Relaxed point defects in Ag4CdGe2S7 (Cc)

Each is one defect in a periodic cell, named by the atoms that it adds and removes. Nearby atoms may have rearranged, and its site needn't be the most stable one. Unless it was free, the lattice is the bulk crystal's, which may come from another functional.

One interstitial Al atom (Ag24AlCd6Ge12S42, charge +2, atomic moments summing to 0.7 μB), loosely relaxed in r2SCAN:
85
Lattice="-0.6049 0 10.5705 8.7838 -10.2517 -0.0124 8.7838 10.2517 -0.0124" pbc="T T T"
S 2.777 -2.253 0.322
S 11.851 1.137 0.398
Ag 4.074 2.178 0.477
S 11.095 -6.142 0.564
Ag 12.5 5.649 0.671
Ag 12.605 -1.261 0.812
S 7.394 -7.822 0.928
S 6.714 5.496 1.035
S 6.74 -1.239 1.088
Cd 7.131 -5.268 1.42
S 10.585 -2.622 1.561
S 1.95 0.909 1.623
Cd 7.451 1.195 1.595
S 10.59 4.293 1.633
Al 9.442 -7.365 1.684
Cd 7.352 7.902 1.681
Ge 10.985 -4.642 2.233
Ge 2.27 -1.296 2.204
Ge 11.134 2.23 2.174
S 5.416 2.42 2.547
S 5.278 -4.288 2.686
S 14.222 -1.116 2.709
Ge 14.703 1.137 2.758
Ge 5.931 -2.172 2.933
Ge 5.918 4.551 2.875
S 9.212 -5.642 3.239
S 9.41 1.204 3.174
S 9.357 8.043 3.265
S 12.814 -4.607 3.638
Ag 9.847 -1.329 3.551
S 4.051 -1.102 3.703
S 12.813 2.225 3.748
Ag 9.748 5.417 3.656
Ag 9.76 -8.841 3.909
S 7.391 -8.838 4.515
S 7.524 -1.97 4.472
S 7.418 4.845 4.479
Ag 4.68 1.199 4.706
Ag 13.188 4.519 4.721
Ag 13.284 -2.284 4.783
Ag 8.554 2.655 5.135
Ag 8.337 9.43 5.256
Ag 8.274 -4.154 5.448
S 2.611 2.314 5.543
S 11.301 -1.044 5.613
S 11.252 5.797 5.638
Ag 12.216 -5.555 5.886
Ag 3.485 -2.157 5.941
Ag 12.244 1.276 6.047
S 6.361 -5.597 6.334
S 6.571 1.266 6.316
S 15.208 -2.194 6.406
Cd 7.135 -7.986 6.907
S 10.318 -4.24 6.9
Cd 7.179 -1.156 6.909
S 1.508 -0.863 6.88
Cd 7.119 5.635 6.925
S 10.282 2.579 6.98
Ge 2.057 1.205 7.348
Ge 10.775 -2.144 7.42
Ge 10.749 4.668 7.441
S 5.134 -2.385 7.816
S 5.1 4.305 7.767
S 13.968 0.969 7.897
Ge 5.629 -4.522 8.135
Ge 5.728 2.196 8.137
Ge 14.441 -1.177 8.227
S 9.187 -8.007 8.411
S 9.123 -1.145 8.53
S 9.068 5.658 8.539
Ag 9.627 -5.493 8.844
Ag 9.435 8.21 8.848
S 3.84 1.096 8.864
S 12.523 -2.182 9.01
S 12.561 4.689 8.984
Ag 9.637 1.396 9.066
S 7.249 -4.728 9.64
Ag 4.538 5.773 9.704
S 7.226 1.967 9.756
Ag 13.125 2.336 9.877
S 7.154 8.777 9.86
Ag 4.268 -1.267 9.986
Ag 8.381 -9.601 10.194
Ag 8.104 -2.514 10.455
Ag 8.177 4.191 10.457

One interstitial Cu atom (Ag24Cd6CuGe12S42, charge +1), relaxed in r2SCAN:
85
Lattice="-0.6049 0 10.5705 8.7838 -10.2517 -0.0124 8.7838 10.2517 -0.0124" pbc="T T T"
S 11.674 1.144 0.223
S 2.828 -2.368 0.34
S 11.697 -5.783 0.358
Ag 12.541 -1.201 0.659
Ag 12.551 5.551 0.708
Ag 3.668 2.095 0.839
S 6.74 -1.294 1.057
S 15.598 2.144 1.079
S 6.796 5.663 1.057
Cd 7.461 -5.687 1.632
S 10.605 -2.561 1.578
Cd 7.376 1.109 1.64
Cd 7.394 8.126 1.615
S 1.754 0.801 1.74
S 10.583 4.284 1.709
Ge 11.087 -4.629 2.111
Ge 2.249 -1.296 2.147
Ge 11.116 2.179 2.057
S 5.47 -4.431 2.586
S 14.18 -0.931 2.578
S 5.455 2.51 2.668
Ge 5.932 4.698 2.832
Ge 5.966 -2.293 2.883
Ge 14.747 1.196 2.899
S 9.457 1.093 3.106
S 9.427 -5.613 3.234
S 9.34 7.989 3.234
S 12.866 2.273 3.632
Ag 9.787 -8.161 3.707
S 12.863 -4.52 3.66
Ag 9.862 -1.479 3.655
S 4.04 -1.321 3.663
Ag 9.673 5.461 3.717
S 7.472 -8.831 4.528
S 7.493 -1.948 4.464
S 7.345 4.655 4.61
Ag 4.561 -5.638 4.706
Ag 13.332 -2.171 4.701
Cu 6.305 2.499 4.786
Ag 9.043 2.75 4.911
Ag 4.316 0.648 5.086
Ag 8.474 -4.184 5.191
Ag 8.482 9.45 5.176
S 11.314 -1.039 5.631
S 11.32 5.752 5.622
S 2.586 2.339 5.671
Ag 12.28 -5.551 5.912
Ag 12.293 1.301 5.91
Ag 3.452 -2.161 6.053
S 15.255 -2.141 6.339
S 6.472 -5.534 6.366
S 6.401 1.171 6.517
Cd 7.104 -7.959 6.92
S 10.321 -4.27 6.917
Cd 7.158 -1.346 6.904
S 1.508 -0.811 6.958
S 10.345 2.554 6.993
Cd 7.123 5.738 7.007
Ge 10.788 -2.184 7.416
Ge 10.807 4.655 7.445
Ge 1.956 1.278 7.485
S 13.914 0.982 7.836
S 5.132 -2.454 7.926
S 5.115 4.411 7.876
Ge 5.667 -4.597 8.214
Ge 14.437 -1.149 8.159
Ge 5.59 2.284 8.291
S 9.058 -7.992 8.544
S 9.09 -1.211 8.508
S 9.123 5.642 8.537
Ag 9.365 1.34 8.921
Ag 9.486 8.209 8.921
Ag 9.555 -5.438 8.953
S 12.563 -2.21 8.951
S 12.575 4.598 8.986
S 3.717 1.23 9.063
S 7.206 -4.866 9.793
S 7.179 8.844 9.766
S 7.136 2.072 9.87
Ag 13.022 -4.539 9.953
Ag 4.195 -1.131 10.001
Ag 13.138 2.255 9.958
Ag 8.179 -9.443 10.483
Ag 8.136 -2.619 10.453
Ag 8.185 4.282 10.514

One interstitial Cu atom (Ag24Cd6CuGe12S42, charge -1), loosely relaxed in r2SCAN:
85
Lattice="-0.6049 0 10.5705 8.7838 -10.2517 -0.0124 8.7838 10.2517 -0.0124" pbc="T T T"
S 11.702 1.127 0.219
S 2.789 -2.351 0.332
S 11.776 -5.743 0.519
Ag 12.535 -1.247 0.725
Ag 12.545 5.581 0.664
Ag 3.854 2.146 0.92
S 7.011 5.784 0.893
S 6.781 -1.546 0.978
S 15.584 2.191 1.062
Cd 7.473 -5.629 1.613
S 10.537 -2.544 1.552
Cd 7.48 0.849 1.604
Cd 7.424 8.118 1.558
S 1.819 0.826 1.724
S 10.615 4.289 1.685
Ge 11.143 2.191 2.039
Ge 2.246 -1.285 2.165
Ge 11.125 -4.544 2.273
Ge 5.748 4.502 2.505
S 5.443 -4.486 2.572
S 14.229 -0.91 2.579
S 5.472 1.644 2.761
Ge 5.932 -2.338 2.864
Ge 14.786 1.213 2.887
S 9.518 1.13 3.119
S 9.396 -5.6 3.245
S 9.318 8.046 3.26
Ag 9.797 -1.454 3.624
S 12.896 2.271 3.614
Ag 9.563 5.523 3.616
Ag 9.825 -8.143 3.681
S 3.958 -1.547 3.723
S 12.778 -4.328 3.762
S 7.508 -8.823 4.523
S 7.45 -2.01 4.474
S 7.275 4.711 4.53
Cu 6.322 2.689 4.584
Ag 13.282 -1.985 4.722
Ag 13.309 4.597 4.681
Ag 4.27 0.698 4.845
Ag 8.991 2.861 4.885
Ag 8.51 -4.212 5.223
Ag 8.418 9.426 5.255
S 11.192 -0.973 5.648
S 11.292 5.756 5.567
S 2.592 2.328 5.681
Ag 12.338 -5.584 5.894
Ag 12.34 1.291 5.854
Ag 3.395 -2.18 6.183
S 6.451 -5.53 6.315
S 15.212 -2.16 6.357
S 6.355 1.309 6.426
Cd 7.153 -7.927 6.923
Cd 7.114 -1.135 6.856
S 10.367 2.556 6.934
Cd 7.099 5.616 6.887
S 10.334 -4.253 6.968
S 1.467 -0.812 7.016
Ge 10.766 -2.154 7.437
Ge 10.784 4.666 7.387
Ge 1.992 1.27 7.5
S 13.924 1.025 7.782
S 5.18 -2.43 7.936
S 5.089 4.412 7.944
Ge 5.669 -4.587 8.17
Ge 14.448 -1.11 8.157
Ge 5.609 2.286 8.287
S 9.127 -7.889 8.514
S 9.045 -1.191 8.514
S 9.088 5.608 8.478
Ag 9.398 1.397 8.904
S 12.561 4.634 8.938
Ag 9.378 8.116 8.928
S 12.557 -2.156 8.958
Ag 9.742 -5.335 9.115
S 3.727 1.237 9.085
S 7.211 -5.041 9.71
S 15.974 -1.162 9.75
S 7.147 2.014 9.875
Ag 13.133 2.278 9.912
Ag 4.185 -1.106 10.035
Ag 13.096 -4.46 10.094
Ag 8.223 -2.833 10.317
Ag 8.247 -9.241 10.489
Ag 8.187 4.233 10.5

One interstitial Cu atom (Ag24Cd6CuGe12S42, atomic moments summing to 0.7 μB), relaxed in r2SCAN:
85
Lattice="-0.6049 0 10.5705 8.7838 -10.2517 -0.0124 8.7838 10.2517 -0.0124" pbc="T T T"
S 11.694 1.108 0.216
S 2.817 -2.349 0.332
S 11.742 -5.762 0.465
Ag 12.54 -1.253 0.705
Ag 12.547 5.571 0.673
Ag 3.736 2.089 0.828
S 6.954 5.698 0.889
S 6.771 -1.401 1.036
S 15.58 2.165 1.069
Cd 7.425 -5.658 1.619
S 10.554 -2.557 1.564
Cd 7.395 1.002 1.624
Cd 7.418 8.081 1.568
S 1.773 0.819 1.731
S 10.608 4.27 1.674
Ge 11.13 2.167 2.034
Ge 11.082 -4.59 2.213
Ge 2.25 -1.28 2.151
S 5.43 -4.44 2.586
S 14.219 -0.948 2.575
S 5.493 2.25 2.695
Ge 5.866 4.658 2.679
Ge 5.945 -2.306 2.881
Ge 14.763 1.183 2.885
S 9.476 1.109 3.099
S 9.362 -5.607 3.231
S 9.342 8.013 3.236
Ag 9.814 -1.458 3.629
S 12.878 2.254 3.613
Ag 9.657 5.483 3.649
Ag 9.78 -8.141 3.684
S 4.022 -1.349 3.689
S 12.747 -4.429 3.76
S 7.476 -8.838 4.524
S 7.467 -1.978 4.472
S 7.349 4.696 4.564
Ag 13.302 -2.106 4.713
Ag 13.333 4.574 4.685
Ag 4.34 0.847 4.789
Cu 6.396 2.631 4.782
Ag 9.074 2.816 4.883
Ag 8.478 -4.199 5.204
Ag 8.45 9.43 5.201
S 11.251 -1.012 5.629
S 11.324 5.752 5.588
S 2.568 2.346 5.664
Ag 12.316 1.287 5.876
Ag 12.267 -5.559 5.96
Ag 3.447 -2.162 6.088
S 6.465 -5.538 6.338
S 15.235 -2.16 6.346
S 6.363 1.207 6.473
Cd 7.134 -7.948 6.921
Cd 7.136 -1.254 6.888
Cd 7.128 5.665 6.937
S 10.291 -4.254 6.962
S 1.494 -0.825 6.965
S 10.369 2.55 6.973
Ge 10.77 -2.162 7.419
Ge 10.806 4.658 7.411
Ge 1.975 1.257 7.467
S 13.92 1 7.799
S 5.155 -2.448 7.928
S 5.106 4.405 7.909
Ge 5.667 -4.598 8.186
Ge 14.445 -1.132 8.153
Ge 5.591 2.276 8.28
S 9.105 -7.941 8.513
S 9.066 -1.19 8.508
S 9.12 5.624 8.505
S 12.555 -2.178 8.945
Ag 9.387 1.365 8.918
Ag 9.439 8.173 8.919
S 12.574 4.607 8.96
Ag 9.644 -5.372 9.076
S 3.721 1.205 9.05
S 7.196 -4.949 9.755
S 7.19 8.987 9.765
S 7.133 2.002 9.853
Ag 13.13 2.257 9.927
Ag 13.047 -4.495 10.018
Ag 4.215 -1.14 10.022
Ag 8.197 -2.739 10.362
Ag 8.207 -9.313 10.469
Ag 8.209 4.203 10.469
